Relaxed point defects in AlP (F-43m)

Each is one defect in a periodic cell, named by the atoms that it adds and removes. Nearby atoms may have rearranged, and its site needn't be the most stable one. Unless it was free, the lattice is the bulk crystal's, which may come from another functional.

Ag in place of one Al atom (AgAl26P27), relaxed in r2SCAN:
54
Lattice="-8.2192 0 8.2192 0 8.2192 8.2192 -8.2192 8.2192 0" pbc="T T T"
Al -2.695 0.027 2.714
Al -2.766 5.468 2.716
Al -5.505 8.239 2.743
Al -8.179 5.428 2.782
P -4.12 4.091 4.099
P -6.838 6.836 4.123
P -9.572 9.593 4.109
Al -0.059 5.43 5.424
Al -2.769 2.707 5.468
Al -10.966 5.493 5.481
Al -5.469 5.467 5.488
Al -8.213 8.207 5.477
P -6.865 4.113 6.843
P -4.086 6.843 6.838
P -9.603 6.865 6.85
P -6.84 9.584 6.838
P -9.606 12.281 6.831
P -12.368 9.584 6.861
Al -5.523 2.743 8.241
Al -8.229 5.484 8.21
Al -10.99 8.211 8.222
Al -5.464 8.206 8.2
Ag -0.022 8.223 8.216
Al -8.225 10.932 8.211
Al -10.95 13.671 8.194
Al -5.507 13.676 8.232
P -9.597 4.113 9.573
P -12.365 6.846 9.583
P -6.856 6.863 9.572
P -9.614 9.587 9.582
P -4.086 9.579 9.56
P -12.343 12.334 9.589
P -6.849 12.283 9.594
P -9.572 14.933 9.645
P -15.058 9.621 9.657
Al -5.49 5.495 10.943
Al -8.242 8.21 10.945
Al -8.207 2.764 10.953
Al -5.467 10.923 10.951
Al -10.978 10.957 10.96
P -9.619 6.839 12.299
P -12.339 9.583 12.318
P -6.88 9.591 12.313
P -15.058 12.337 12.315
P -9.616 12.337 12.328
P -12.339 15.084 12.323
Al -10.952 8.243 13.677
Al -5.54 8.248 13.714
Al -13.694 10.957 13.684
Al -8.25 10.978 13.685
P -9.617 9.623 14.984
P -15.105 14.938 15.001
P -12.338 12.34 15.055
Al -10.937 10.961 16.395

Ag in place of one Al atom (AgAl26P27, charge +2), relaxed in r2SCAN:
54
Lattice="-8.2192 0 8.2192 0 8.2192 8.2192 -8.2192 8.2192 0" pbc="T T T"
Al -5.489 2.769 2.733
Al -2.726 5.434 2.726
Al -2.768 0.091 2.766
Al -8.18 5.501 2.766
Al -5.403 8.16 2.817
Al -8.227 10.938 2.759
P -4.107 4.099 4.11
P -9.581 9.592 4.145
P -6.837 6.84 4.151
Al -5.454 0.089 5.447
Al -2.804 8.172 5.415
Al -2.731 2.766 5.49
Al -5.492 5.432 5.492
Al -10.943 5.494 5.496
Al -8.21 8.216 5.505
Al -5.489 10.958 5.493
P -4.152 6.843 6.834
P -6.867 4.06 6.862
P -9.575 6.842 6.863
P -12.297 9.589 6.857
P -6.858 9.604 6.858
P -9.582 12.355 6.854
Ag -8.216 0.116 8.225
Al -8.218 5.456 8.22
Al -2.758 5.511 8.171
Al -10.934 8.215 8.227
Al -5.502 8.217 8.211
Al -13.684 10.937 8.205
Al -2.752 10.935 8.224
Al -8.218 10.98 8.22
Al -13.676 5.503 8.26
P -9.573 4.06 9.575
P -12.288 6.84 9.601
P -6.864 6.845 9.574
P -9.581 9.604 9.579
P -4.144 9.595 9.581
P -12.325 12.336 9.604
P -6.855 12.355 9.582
P -14.938 9.54 9.724
P -9.642 15.056 9.652
Al -5.498 5.498 10.941
Al -8.227 8.217 10.935
Al -10.947 10.957 10.949
P -9.602 6.843 12.288
P -12.327 9.62 12.332
P -6.86 9.595 12.296
P -15.053 12.337 12.335
P -9.605 12.337 12.321
P -12.327 15.051 12.327
Al -8.261 5.509 13.677
Al -8.223 10.941 13.68
P -9.703 9.543 14.947
P -15.008 15.058 15.013
P -12.33 12.333 15.056

Ag in place of one Al atom (AgAl26P27, charge -1, atomic moments summing to 0.6 μB), relaxed in r2SCAN:
54
Lattice="-8.2192 0 8.2192 0 8.2192 8.2192 -8.2192 8.2192 0" pbc="T T T"
Al -2.708 0.006 2.713
P -4.108 4.111 4.108
P -6.842 6.85 4.106
P -9.576 9.597 4.102
Al -5.51 0.005 5.508
Al -10.96 5.483 5.48
Al -5.481 5.479 5.485
Al -8.212 8.217 5.471
Al -10.968 10.94 5.474
Al -8.224 13.684 5.475
P -4.1 6.85 6.843
P -6.841 9.595 6.844
P -9.597 12.308 6.839
P -6.851 4.111 6.852
P -9.588 6.859 6.85
P -12.341 9.593 6.863
Ag -8.22 0.041 8.217
Al -8.219 5.476 8.221
Al -10.969 8.215 8.227
Al -5.466 8.217 8.212
Al -8.219 10.952 8.22
Al -10.956 13.685 8.215
Al -5.481 13.686 8.223
Al -13.714 10.962 8.259
P -9.587 4.109 9.588
P -12.34 6.852 9.595
P -6.847 6.86 9.588
P -9.597 9.595 9.596
P -4.097 9.595 9.577
P -12.328 12.343 9.591
P -6.842 12.308 9.597
P -9.609 14.978 9.618
P -15.014 9.637 9.651
Al -16.399 10.964 10.949
Al -10.956 5.481 10.951
Al -5.476 5.485 10.962
Al -8.226 8.215 10.968
Al -13.705 8.255 10.957
Al -5.471 10.941 10.966
Al -10.968 10.968 10.972
Al -8.212 13.684 10.964
P -9.597 6.85 12.333
P -12.327 9.59 12.329
P -6.863 9.595 12.337
P -15.064 12.342 12.329
P -9.59 12.343 12.331
P -12.327 15.089 12.33
Al -10.951 8.254 13.703
Al -13.685 10.967 13.689
Al -8.256 10.963 13.711
P -9.643 9.639 15.007
P -15.048 14.977 15.04
P -12.327 12.342 15.069
Al -10.942 10.96 16.4

Ag in place of one Al atom (AgAl26P27, charge +1, atomic moments summing to 0.5 μB), relaxed in r2SCAN:
54
Lattice="-8.2192 0 8.2192 0 8.2192 8.2192 -8.2192 8.2192 0" pbc="T T T"
Al -5.466 5.467 0.036
Al -2.736 0.059 2.736
Al -0.005 2.742 2.739
Al -2.74 5.456 2.733
Al -8.181 5.461 2.769
Al -5.449 8.202 2.777
P -4.115 4.095 4.105
P -6.839 6.84 4.129
P -9.577 9.591 4.121
Al -5.493 0.059 5.475
Al -2.749 2.736 5.475
Al -10.955 5.494 5.486
Al -5.482 5.456 5.486
Al -0.045 5.472 5.453
Al -8.212 8.211 5.486
Al -5.484 10.959 5.477
P -6.869 4.093 6.847
P -4.123 6.848 6.834
P -6.851 9.594 6.845
P -9.595 12.314 6.844
P -9.591 6.856 6.852
P -12.33 9.589 6.86
Ag -8.231 0.042 8.215
Al -5.494 2.737 8.212
Al -8.225 5.476 8.213
Al -2.756 5.477 8.177
Al -10.963 8.212 8.225
Al -5.486 8.214 8.206
Al -8.223 10.951 8.217
P -9.587 4.094 9.574
P -12.32 6.841 9.598
P -6.865 6.859 9.575
P -9.601 9.595 9.583
P -4.114 9.589 9.566
P -12.341 12.333 9.595
P -6.851 12.311 9.589
P -9.622 14.982 9.649
P -14.992 9.586 9.68
Al -5.499 5.497 10.939
Al -8.235 8.217 10.946
Al -5.478 10.949 10.955
Al -10.965 10.959 10.954
P -9.606 6.847 12.308
P -12.336 9.606 12.324
P -6.873 9.594 12.315
P -15.06 12.335 12.322
P -9.611 12.338 12.323
P -12.336 15.067 12.322
Al -10.987 8.222 13.664
Al -8.247 10.963 13.688
P -9.663 9.593 14.978
P -15.028 14.986 15.021
P -12.332 12.335 15.052
Al -10.956 10.957 16.416

Ni in place of one Al atom (Al26NiP27, charge -1, atomic moments summing to 1.5 μB), loosely relaxed in r2SCAN:
54
Lattice="-8.2192 0 8.2192 0 8.2192 8.2192 -8.2192 8.2192 0" pbc="T T T"
Al -2.728 5.458 2.733
P -4.108 4.101 4.11
P -6.842 6.842 4.123
P -9.589 9.587 4.115
Al -5.485 5.457 5.491
Al -8.214 8.214 5.481
Al -10.951 10.959 5.487
P -4.117 6.845 6.844
P -12.324 9.587 6.849
P -6.855 4.08 6.856
P -9.585 6.843 6.853
P -6.848 9.597 6.851
P -9.587 12.343 6.851
Ni -8.227 0.109 8.213
Al -13.725 5.519 8.205
Al -8.219 5.454 8.22
Al -10.958 8.213 8.223
Al -5.477 8.215 8.217
Al -13.712 10.918 8.248
Al -8.218 10.972 8.222
Al -10.927 13.74 8.236
P -9.512 15.142 9.523
P -9.583 4.078 9.585
P -12.316 6.844 9.598
P -6.852 6.843 9.584
P -15.072 9.511 9.587
P -9.59 9.596 9.59
P -4.111 9.588 9.59
P -12.325 12.341 9.583
P -6.848 12.342 9.59
Al -16.408 10.918 10.947
Al -8.234 13.736 10.933
Al -10.927 16.425 10.93
Al -13.693 8.224 10.966
Al -8.221 8.214 10.959
Al -10.962 10.97 10.963
Al -5.485 10.958 10.954
Al -13.694 13.695 10.963
P -9.594 6.846 12.321
P -12.33 9.598 12.326
P -6.849 9.587 12.326
P -15.074 12.341 12.333
P -9.585 12.343 12.323
P -12.329 15.079 12.328
Al -10.965 8.23 13.693
Al -8.251 10.925 13.707
Al -13.694 10.969 13.695
Al -16.42 13.74 13.729
Al -10.964 13.695 13.695
Al -13.728 16.426 13.73
P -9.592 9.53 15.062
P -12.335 12.342 15.073
P -15.136 15.142 15.145
Al -10.949 10.924 16.406

Ni in place of one Al atom (Al26NiP27, charge +1, atomic moments summing to 1.4 μB), relaxed in r2SCAN:
54
Lattice="-8.2192 0 8.2192 0 8.2192 8.2192 -8.2192 8.2192 0" pbc="T T T"
Al -5.481 5.476 0.032
Al -2.719 0.047 2.721
Al -5.473 2.736 2.746
Al -8.19 5.475 2.741
Al -2.748 5.485 2.745
P -4.11 4.105 4.109
P -6.846 6.853 4.11
P -9.573 9.591 4.113
Al -5.5 0.047 5.498
Al -8.21 2.742 5.499
Al -2.747 2.736 5.473
Al -10.951 5.49 5.488
Al -5.473 5.484 5.472
Al -0.03 5.477 5.479
Al -8.209 8.216 5.485
P -4.11 6.852 6.844
P -6.844 9.593 6.845
P -9.591 12.306 6.845
P -6.852 4.127 6.85
P -9.587 6.862 6.851
P -12.328 9.589 6.864
Al -10.938 2.742 8.232
Al -5.497 2.746 8.205
Al -8.219 5.497 8.22
Al -2.737 5.478 8.186
Al -10.955 8.216 8.229
Al -5.482 8.216 8.21
Al -8.219 10.943 8.219
Ni -8.215 16.423 8.223
P -15.135 9.523 9.524
P -9.523 15.091 9.525
P -9.587 4.127 9.588
P -12.33 6.854 9.593
P -6.85 6.861 9.587
P -9.594 9.592 9.594
P -4.111 9.59 9.574
P -12.332 12.332 9.598
P -6.848 12.307 9.591
Al -8.229 2.746 10.943
Al -5.485 5.493 10.953
Al -13.709 8.223 10.951
Al -8.228 8.216 10.955
Al -10.96 10.958 10.964
P -9.594 6.852 12.327
P -12.326 9.59 12.33
P -6.865 9.59 12.325
P -15.059 12.331 12.326
P -9.594 12.331 12.335
P -12.327 15.074 12.33
Al -10.945 8.222 13.711
Al -13.692 10.957 13.698
P -9.517 9.516 15.139
P -12.322 12.331 15.064
P -15.134 15.091 15.133

Ni in place of one Al atom (Al26NiP27, charge +3), relaxed in r2SCAN:
54
Lattice="-8.2192 0 8.2192 0 8.2192 8.2192 -8.2192 8.2192 0" pbc="T T T"
Al -5.478 5.482 0.044
Al -2.722 2.735 0.06
Al -5.467 2.767 2.728
Al -2.758 5.491 2.737
Al -2.758 0.06 2.772
Al -0.072 2.747 2.753
Al -8.172 5.473 2.77
Al -5.489 8.191 2.752
P -4.11 4.121 4.11
P -6.86 6.859 4.136
P -9.591 9.586 4.147
Al -5.461 0.061 5.448
Al -0.054 5.475 5.45
Al -8.146 2.744 5.466
Al -2.749 2.767 5.488
Al -10.942 5.477 5.5
Al -5.461 5.493 5.479
Al -8.221 8.218 5.517
Al -2.728 8.192 5.466
Al -5.485 10.948 5.489
P -6.849 4.128 6.85
P -9.595 6.846 6.862
P -4.101 6.869 6.855
P -12.315 9.581 6.854
P -6.848 9.594 6.855
P -9.574 12.328 6.859
Al -5.491 2.736 8.159
Al -8.215 5.501 8.217
Al -2.744 5.483 8.174
Al -10.944 8.219 8.225
Al -5.494 8.222 8.214
Al -8.218 10.947 8.221
Ni -8.218 16.382 8.225
P -15.196 9.494 9.501
P -9.584 4.133 9.586
P -6.843 6.85 9.578
P -12.338 6.866 9.583
P -9.591 9.593 9.583
P -4.119 9.581 9.584
P -12.332 12.313 9.597
P -6.866 12.33 9.583
P -9.517 15.155 9.561
Al -5.496 5.481 10.939
Al -8.215 8.222 10.922
Al -10.952 10.944 10.954
P -9.579 6.861 12.299
P -12.331 9.597 12.331
P -6.844 9.588 12.292
P -15.055 12.315 12.32
P -9.601 12.309 12.341
P -12.328 15.033 12.331
P -12.323 12.314 15.067
P -15.145 15.162 15.099
P -9.453 9.486 15.159

Ni in place of one Al atom (Al26NiP27, charge -3), relaxed in r2SCAN:
54
Lattice="-8.2192 0 8.2192 0 8.2192 8.2192 -8.2192 8.2192 0" pbc="T T T"
Ni -8.218 8.216 0.001
P -4.112 4.125 4.11
P -6.852 6.855 4.092
P -9.595 9.594 4.1
Al -5.49 5.495 5.49
Al -8.218 8.219 5.461
Al -10.953 10.964 5.485
P -6.847 4.093 6.848
P -9.592 6.85 6.848
P -12.339 9.595 6.842
P -6.845 9.599 6.846
P -9.589 12.351 6.85
P -4.093 6.855 6.853
Al -8.218 5.456 8.218
Al -10.978 8.221 8.22
Al -5.461 8.22 8.22
Al -8.218 10.982 8.22
Al -13.754 10.896 8.285
Al -10.904 13.752 8.285
P -15.165 9.493 9.494
P -9.51 15.155 9.511
P -9.588 4.097 9.59
P -6.849 6.849 9.592
P -12.345 6.855 9.585
P -9.592 9.599 9.593
P -4.097 9.593 9.594
P -12.335 12.33 9.575
P -6.85 12.352 9.589
Al -10.95 5.493 10.949
Al -13.758 8.29 10.898
Al -16.373 10.896 10.903
Al -8.285 13.754 10.905
Al -10.909 16.378 10.913
Al -8.218 8.222 10.98
Al -10.977 10.971 10.981
Al -5.485 10.962 10.951
Al -13.689 13.678 10.97
P -9.584 6.853 12.343
P -12.327 9.571 12.331
P -6.842 9.596 12.341
P -15.083 12.33 12.322
P -9.572 12.327 12.336
P -12.328 15.074 12.329
Al -13.678 10.972 13.68
Al -10.967 13.675 13.689
Al -13.746 16.378 13.746
Al -10.895 8.289 13.761
Al -8.286 10.894 13.759
Al -16.373 13.753 13.753
P -12.321 12.328 15.085
P -15.147 15.155 15.147
P -9.488 9.488 15.17
Al -10.899 10.896 16.373
Al -13.753 13.753 16.373

Ni in place of one Al atom (Al26NiP27, charge -2, atomic moments summing to 0.8 μB), loosely relaxed in r2SCAN:
54
Lattice="-8.2192 0 8.2192 0 8.2192 8.2192 -8.2192 8.2192 0" pbc="T T T"
P -4.11 4.108 4.107
P -6.844 6.845 4.093
P -9.58 9.588 4.093
Al -5.481 5.484 5.484
Al -8.209 8.213 5.46
Al -10.957 10.943 5.474
P -6.845 4.101 6.848
P -4.091 6.846 6.847
P -9.59 6.858 6.846
P -12.342 9.59 6.847
P -6.838 9.59 6.84
P -9.589 12.319 6.839
Ni -8.212 0.044 8.219
Al -8.211 5.473 8.212
Al -10.977 8.217 8.221
Al -5.458 8.214 8.213
Al -8.214 10.961 8.217
Al -13.736 10.925 8.27
Al -10.909 13.725 8.25
P -15.12 9.532 9.538
P -9.494 15.113 9.497
P -9.578 4.108 9.583
P -12.34 6.843 9.586
P -6.843 6.855 9.59
P -9.592 9.59 9.592
P -4.087 9.587 9.579
P -12.323 12.335 9.579
P -6.84 12.321 9.591
Al -10.952 5.479 10.95
Al -13.734 8.263 10.917
Al -16.382 10.928 10.918
Al -8.251 13.725 10.913
Al -10.898 16.395 10.902
Al -8.218 8.218 10.975
Al -5.473 10.941 10.954
Al -10.968 10.965 10.973
Al -13.682 13.692 10.965
P -9.584 6.841 12.334
P -12.323 9.573 12.328
P -6.847 9.592 12.342
P -15.067 12.337 12.324
P -9.576 12.334 12.327
P -12.322 15.085 12.328
Al -10.911 8.26 13.734
Al -8.269 10.924 13.74
Al -13.677 10.967 13.682
Al -16.399 13.723 13.737
Al -10.961 13.689 13.688
Al -13.751 16.394 13.75
P -9.528 9.525 15.121
P -12.321 12.335 15.074
P -15.157 15.112 15.152
Al -10.907 10.927 16.384
Al -13.739 13.725 16.398

Ni in place of one Al atom (Al26NiP27, atomic moments summing to 2.1 μB), relaxed in r2SCAN:
54
Lattice="-8.2192 0 8.2192 0 8.2192 8.2192 -8.2192 8.2192 0" pbc="T T T"
Al -2.718 2.721 0.009
Al -5.482 5.488 0.005
Al -2.732 0.015 2.732
Al -0.008 2.724 2.72
Al -5.48 2.75 2.741
Al -8.217 5.488 2.736
P -4.11 4.121 4.109
P -6.852 6.858 4.108
P -9.59 9.595 4.115
Al -5.487 0.015 5.488
Al -8.212 2.721 5.502
Al -2.74 2.75 5.478
Al -10.954 5.472 5.484
Al -5.479 5.488 5.476
Al -0.004 5.489 5.484
Al -8.218 8.22 5.481
P -6.848 4.121 6.847
P -9.589 6.853 6.849
P -4.111 6.857 6.85
P -12.321 9.595 6.848
P -6.849 9.594 6.849
P -9.587 12.334 6.851
Al -5.498 2.724 8.209
Al -8.219 5.481 8.22
Al -2.736 5.489 8.212
Al -10.956 8.22 8.22
Al -5.481 8.22 8.219
Al -8.219 10.96 8.22
Ni -8.215 16.411 8.223
P -15.125 9.537 9.532
P -9.591 4.121 9.591
P -12.328 6.858 9.587
P -6.849 6.853 9.59
P -9.588 9.594 9.59
P -4.117 9.595 9.59
P -12.333 12.322 9.589
P -6.852 12.335 9.587
P -9.554 15.109 9.552
Al -13.712 8.225 10.945
Al -10.96 5.489 10.961
Al -5.482 5.473 10.956
Al -8.219 8.22 10.958
Al -10.96 10.955 10.965
P -9.588 6.857 12.329
P -12.327 9.587 12.33
P -6.848 9.595 12.324
P -15.068 12.322 12.325
P -9.587 12.322 12.336
P -12.328 15.063 12.329
Al -10.941 8.225 13.717
Al -13.693 10.955 13.697
P -9.527 9.532 15.132
P -12.322 12.322 15.071
P -15.103 15.109 15.105

Ni in place of one Al atom (Al26NiP27, charge +2, atomic moments summing to 0.7 μB), relaxed in r2SCAN:
54
Lattice="-8.2192 0 8.2192 0 8.2192 8.2192 -8.2192 8.2192 0" pbc="T T T"
Al -5.472 5.491 0.032
Al -2.759 0.054 2.744
Al -0.04 2.712 2.731
Al -8.182 5.491 2.741
Al -2.743 5.454 2.729
Al -5.463 8.177 2.751
P -4.113 4.095 4.098
P -6.846 6.843 4.126
P -9.588 9.574 4.126
Al -2.763 8.19 5.449
Al -5.47 0.053 5.451
Al -2.742 2.751 5.473
Al -10.949 5.468 5.481
Al -5.482 5.452 5.47
Al -0.045 5.495 5.459
Al -8.217 8.203 5.495
Al -5.491 10.941 5.476
P -6.864 4.082 6.844
P -9.587 6.83 6.844
P -4.135 6.849 6.833
P -12.309 9.572 6.844
P -6.86 9.588 6.843
P -9.584 12.331 6.844
Al -5.486 2.71 8.169
Al -8.223 5.466 8.209
Al -2.748 5.497 8.161
Al -10.937 8.203 8.212
Al -5.508 8.208 8.204
Ni -0.006 8.206 8.205
Al -2.748 10.934 8.236
Al -8.221 10.953 8.209
P -15.133 9.441 9.525
P -9.529 15.149 9.529
P -9.586 4.083 9.57
P -12.307 6.845 9.583
P -6.862 6.837 9.569
P -9.588 9.587 9.569
P -4.137 9.577 9.573
P -12.332 12.316 9.582
P -6.859 12.332 9.572
Al -5.499 5.475 10.931
Al -8.228 8.208 10.923
Al -10.954 10.941 10.938
Al -5.489 10.971 10.944
P -9.599 6.848 12.296
P -12.335 9.594 12.313
P -6.86 9.578 12.295
P -15.066 12.317 12.318
P -9.6 12.317 12.31
P -12.332 15.034 12.317
Al -8.201 10.934 13.684
P -12.337 12.316 15.049
P -9.535 9.455 15.115
P -15.121 15.145 15.116

Li in place of one Al atom (Al26LiP27, charge -2), relaxed in r2SCAN:
54
Lattice="-8.2192 0 8.2192 0 8.2192 8.2192 -8.2192 8.2192 0" pbc="T T T"
P -4.12 4.125 4.107
P -6.863 6.854 4.092
P -9.603 9.593 4.098
Al -2.741 2.745 5.478
Al -5.497 5.494 5.482
Al -8.23 8.219 5.464
P -6.853 4.104 6.845
P -9.6 6.846 6.844
P -12.343 9.6 6.839
P -6.859 9.592 6.847
P -9.6 12.347 6.849
P -4.111 6.852 6.852
Al -8.226 5.463 8.217
Al -10.982 8.219 8.211
Al -5.474 8.222 8.222
Al -8.229 10.974 8.217
Li -8.234 16.383 8.22
Al -13.738 10.925 8.261
Al -10.95 13.72 8.268
P -9.602 4.106 9.59
P -6.856 6.849 9.59
P -12.346 6.853 9.584
P -15.091 9.593 9.579
P -9.601 9.591 9.586
P -4.112 9.597 9.597
P -12.344 12.32 9.576
P -6.859 12.348 9.584
P -9.618 15.061 9.605
Al -13.74 8.268 10.921
Al -16.407 10.931 10.928
Al -8.28 13.718 10.936
Al -10.95 16.393 10.939
Al -10.96 5.494 10.953
Al -8.224 8.221 10.972
Al -10.979 10.96 10.97
Al -5.495 10.965 10.953
Al -13.7 13.68 10.966
P -9.595 6.856 12.34
P -12.337 9.57 12.328
P -6.851 9.596 12.337
P -15.087 12.321 12.324
P -9.587 12.319 12.336
P -12.339 15.073 12.328
Al -10.935 8.268 13.735
Al -8.269 10.924 13.732
Al -13.694 10.961 13.687
Al -16.398 13.72 13.718
Al -10.978 13.679 13.691
Al -13.724 16.395 13.718
P -15.062 15.064 15.048
P -9.585 9.585 15.083
P -12.332 12.319 15.083
Al -10.936 10.925 16.397
Al -13.727 13.723 16.386

Li in place of one Al atom (Al26LiP27), loosely relaxed in r2SCAN:
54
Lattice="-8.2192 0 8.2192 0 8.2192 8.2192 -8.2192 8.2192 0" pbc="T T T"
Al -5.451 2.757 2.752
Al -0.216 3.082 3.074
P -4.047 4.121 4.109
P -6.868 6.805 4.054
P -9.531 9.56 4.095
Al -2.882 8.277 5.421
Al -5.494 5.455 5.454
Al -8.143 8.195 5.476
Al -13.584 8.313 5.488
Al -10.834 11.039 5.476
Al -5.492 10.964 5.495
P -6.868 4.056 6.8
P -9.53 6.823 6.821
P -4.165 6.833 6.837
P -12.135 9.626 6.799
P -6.846 9.604 6.87
P -9.556 12.419 6.931
Al -5.526 2.552 8.077
Li -0.613 8.079 8.099
Al -8.149 5.468 8.197
Al -10.847 8.21 8.208
Al -5.472 8.222 8.231
Al -2.75 10.923 8.179
Al -2.889 5.418 8.285
Al -13.583 5.485 8.309
Al -8.187 10.995 8.254
P -15.004 8.871 8.865
P -9.544 4.097 9.554
P -12.142 6.808 9.614
P -6.851 6.865 9.602
P -9.561 9.62 9.611
P -4.105 9.6 9.602
P -12.524 12.196 9.575
P -6.816 12.367 9.615
P -9.769 14.92 9.665
Al -13.743 8.086 10.775
Al -2.759 8.183 10.941
Al -11.036 10.937 10.939
Al -8.304 13.671 10.947
Al -10.844 5.481 11.022
Al -5.502 5.49 10.974
Al -8.189 8.256 10.988
P -12.513 9.572 12.199
P -9.644 12.293 12.301
P -9.56 6.93 12.402
P -6.813 9.618 12.355
P -12.342 15.07 12.353
P -15.085 12.528 12.535
Al -8.303 10.936 13.672
Al -10.947 13.685 13.69
Al -8.214 5.776 13.984
P -9.753 9.645 14.919
P -12.335 12.35 15.074
P -14.8 15.415 15.412

Li in place of one Al atom (Al26LiP27, charge +2), loosely relaxed in r2SCAN:
54
Lattice="-8.2192 0 8.2192 0 8.2192 8.2192 -8.2192 8.2192 0" pbc="T T T"
Al -5.407 5.499 0.094
Al -5.616 8.087 2.528
Al -5.345 2.729 2.753
Al -8.122 5.368 2.817
Al -10.941 8.211 2.802
Al -0.247 3.115 3.09
P -3.999 4.121 4.125
P -6.817 6.796 4.132
P -9.492 9.562 4.139
Al -8.107 2.776 5.402
Al -10.96 5.504 5.511
Al -5.383 5.472 5.492
Al -8.123 8.196 5.524
Al -13.601 8.29 5.502
Al -10.843 11.012 5.509
Al -5.516 10.988 5.49
Al -0.03 5.738 5.712
P -6.817 4.116 6.819
P -9.535 6.839 6.839
P -12.178 9.605 6.825
P -4.045 6.878 6.875
P -6.808 9.604 6.888
P -9.533 12.389 6.938
Li -0.89 7.902 7.868
Al -5.588 2.528 8.079
Al -10.965 2.816 8.192
Al -8.138 5.511 8.203
Al -10.868 8.215 8.22
Al -5.429 8.233 8.24
Al -8.169 10.968 8.268
Al -11.082 13.565 8.282
P -15.179 8.818 8.801
P -9.535 4.153 9.556
P -12.202 6.841 9.602
P -6.822 6.886 9.598
P -9.562 9.613 9.608
P -4 9.578 9.576
P -12.549 12.179 9.58
P -6.762 12.296 9.636
P -9.776 14.73 9.895
Al -11.066 10.896 10.901
Al -10.873 5.518 11.006
Al -5.505 5.5 10.974
Al -8.177 8.264 10.97
P -12.585 9.592 12.161
P -6.756 9.602 12.315
P -9.724 12.259 12.329
P -9.565 6.952 12.377
P -12.343 15.063 12.361
P -15.094 12.545 12.523
Al -11.116 8.31 13.543
P -9.821 9.888 14.728
P -12.379 12.39 15.067
P -14.895 15.387 15.393

Li in place of one Al atom (Al26LiP27, charge -1, atomic moments summing to 0.5 μB), relaxed in r2SCAN:
54
Lattice="-8.2192 0 8.2192 0 8.2192 8.2192 -8.2192 8.2192 0" pbc="T T T"
Al -5.472 5.47 0.001
Al -2.728 0.015 2.718
P -4.12 4.121 4.104
P -6.859 6.853 4.101
P -9.592 9.604 4.102
Al -5.504 0.028 5.496
Al -2.751 2.744 5.473
Al -5.498 5.485 5.481
Al -0.009 5.474 5.466
Al -8.226 8.221 5.467
P -6.862 4.108 6.847
P -9.597 6.861 6.848
P -4.119 6.853 6.842
P -6.858 9.599 6.844
P -9.605 12.332 6.846
P -12.338 9.607 6.856
Al -8.228 5.474 8.217
Al -2.762 5.476 8.228
Al -10.975 8.222 8.221
Al -5.481 8.221 8.212
Al -8.23 10.964 8.218
Li -8.239 16.418 8.241
Al -13.743 10.941 8.259
P -9.595 4.109 9.587
P -12.341 6.86 9.594
P -6.861 6.86 9.585
P -15.081 9.58 9.576
P -9.604 9.6 9.592
P -4.113 9.6 9.577
P -12.352 12.325 9.588
P -6.857 12.329 9.592
P -9.649 14.991 9.636
Al -10.961 5.486 10.95
Al -13.735 8.266 10.935
Al -16.404 10.936 10.919
Al -5.492 5.481 10.956
Al -8.231 8.222 10.964
Al -10.982 10.964 10.973
Al -5.484 10.959 10.955
Al -8.242 13.691 10.969
P -9.604 6.858 12.329
P -12.338 9.577 12.33
P -6.865 9.605 12.328
P -15.08 12.324 12.315
P -9.597 12.32 12.344
P -12.339 15.078 12.331
Al -10.944 8.264 13.725
Al -8.271 10.933 13.736
Al -13.695 10.962 13.687
Al -10.965 13.695 13.702
P -15.014 14.984 15.006
P -9.584 9.57 15.076
P -12.322 12.319 15.072
Al -10.923 10.931 16.398

Li in place of one Al atom (Al26LiP27, charge +1, atomic moments summing to 0.5 μB), loosely relaxed in r2SCAN:
54
Lattice="-8.2192 0 8.2192 0 8.2192 8.2192 -8.2192 8.2192 0" pbc="T T T"
Al -5.557 8.089 2.542
Al -5.418 2.748 2.757
Al -10.972 8.229 2.767
Al -0.225 3.108 3.083
P -4.031 4.121 4.114
P -6.843 6.808 4.085
P -9.513 9.574 4.118
Al -10.941 5.481 5.485
Al -5.456 5.456 5.468
Al -8.134 8.2 5.494
Al -13.588 8.3 5.49
Al -10.846 11.033 5.494
Al -5.495 10.972 5.49
P -6.852 4.077 6.809
P -9.525 6.832 6.826
P -4.131 6.851 6.846
P -12.156 9.616 6.812
P -6.831 9.61 6.874
P -9.537 12.41 6.926
Li -0.738 7.989 8.027
Al -5.556 2.541 8.078
Al -8.147 5.484 8.201
Al -10.852 8.21 8.21
Al -5.462 8.229 8.233
Al -2.886 5.383 8.253
Al -13.592 5.49 8.303
Al -8.179 10.984 8.261
P -15.085 8.842 8.839
P -9.545 4.121 9.558
P -12.167 6.824 9.605
P -6.84 6.873 9.599
P -9.559 9.614 9.608
P -4.074 9.598 9.592
P -12.525 12.19 9.574
P -6.79 12.344 9.616
P -9.803 14.823 9.791
Al -11.038 10.922 10.922
Al -10.861 5.499 11.016
Al -5.5 5.496 10.969
Al -8.182 8.259 10.981
Al -8.209 13.63 10.993
P -12.534 9.582 12.18
P -6.793 9.611 12.345
P -9.665 12.286 12.304
P -9.562 6.939 12.389
P -12.333 15.063 12.351
P -15.078 12.536 12.53
Al -11.109 8.282 13.601
Al -8.231 10.955 13.656
Al -8.221 5.761 13.951
P -9.784 9.725 14.861
P -12.345 12.364 15.064
P -14.838 15.4 15.404
Al -10.971 10.971 16.412
